Relaxed crystal structures

RbFeSiO4 (I-4), relaxed in r2SCAN+U:
{"group": "I-4", "cell": {"a": 5.548, "c": 7.775}, "sites": [["Rb", "2d", 0, 0.5, 0.75], ["Fe", "2a", 0, 0, 0], ["Si", "2c", 0, 0.5, 0.25], ["O", "8g", 0.0744, 0.271, 0.1304]]}

RbFeSiO4 (P31c), relaxed in r2SCAN+U:
{"group": "P31c", "cell": {"a": 5.35, "c": 9.082}, "sites": [["Rb", "2a", 0, 0, 0], ["Fe", "2b", "1/3", "2/3", 0.1929], ["Si", "2b", "1/3", "2/3", 0.809], ["O", "2b", "1/3", "2/3", 0.9879], ["O", "6c", 0.0287, 0.6313, 0.752]]}

LiFeSi2O6 (C2), relaxed in r2SCAN+U:
{"group": "C2", "cell": {"a": 9.313, "b": 5.266, "c": 5.493, "beta": 90.05}, "sites": [["Li", "2a", 0, 0.982, 0], ["Fe", "2a", 0, 0.4816, 0], ["Si", "4c", 0.2516, 0.2569, 0.3362], ["O", "4c", 0.11, 0.2402, 0.1658], ["O", "4c", 0.1041, 0.722, 0.8238], ["O", "4c", 0.243, 0.0381, 0.5429]]}

LiFeSi2O6 (I-42d), relaxed in r2SCAN+U:
{"group": "I-42d", "cell": {"a": 4.661, "c": 23.216}, "sites": [["Li", "4b", 0, 0, 0.5], ["Fe", "4a", 0, 0, 0], ["Si", "8c", 0, 0, 0.3361], ["O", "16e", 0.2823, 0.1768, 0.0447], ["O", "8d", 0.6543, 0.25, 0.125]]}

RbFeSiO4 (Pna21), relaxed in r2SCAN+U:
{"group": "Pna2_1", "cell": {"a": 8.863, "b": 9.362, "c": 5.452}, "sites": [["Rb", "4a", -0.0015, 0.2822, 0.75], ["Fe", "4a", 0.1904, 0.0811, 0.233], ["Si", "4a", 0.3001, 0.4169, 0.2328], ["O", "4a", 0.9825, 0.0791, 0.2399], ["O", "4a", 0.2471, 0.2626, 0.1267], ["O", "4a", 0.2636, 0.0407, 0.5481], ["O", "4a", 0.2658, 0.9451, 0.0081]]}

RbFeSiO4 (P21/c), relaxed in r2SCAN+U:
{"group": "P2_1/n", "cell": {"a": 5.451, "b": 8.845, "c": 9.363, "beta": 90.68}, "sites": [["Rb", "4e", 0.7498, -0.0006, 0.2815], ["Fe", "4e", 0.2408, 0.1909, 0.0805], ["Si", "4e", 0.2387, 0.2999, 0.4161], ["O", "4e", 0.2528, 0.9827, 0.0787], ["O", "4e", 0.1322, 0.2479, 0.2609], ["O", "4e", 0.5549, 0.2644, 0.0389], ["O", "4e", 0.0145, 0.2664, 0.9441]]}

KFeSiO4 (P21/c), relaxed in r2SCAN+U:
{"group": "P2_1/n", "cell": {"a": 5.432, "b": 8.453, "c": 9.189, "beta": 90.98}, "sites": [["K", "4e", 0.7457, 0.0009, 0.2756], ["Fe", "4e", 0.2335, 0.1993, 0.0794], ["Si", "4e", 0.2307, 0.2921, 0.4205], ["O", "4e", 0.2529, 0.9825, 0.0653], ["O", "4e", 0.1092, 0.247, 0.2628], ["O", "4e", 0.5515, 0.2778, 0.0467], ["O", "4e", 0.0071, 0.2813, 0.9401]]}
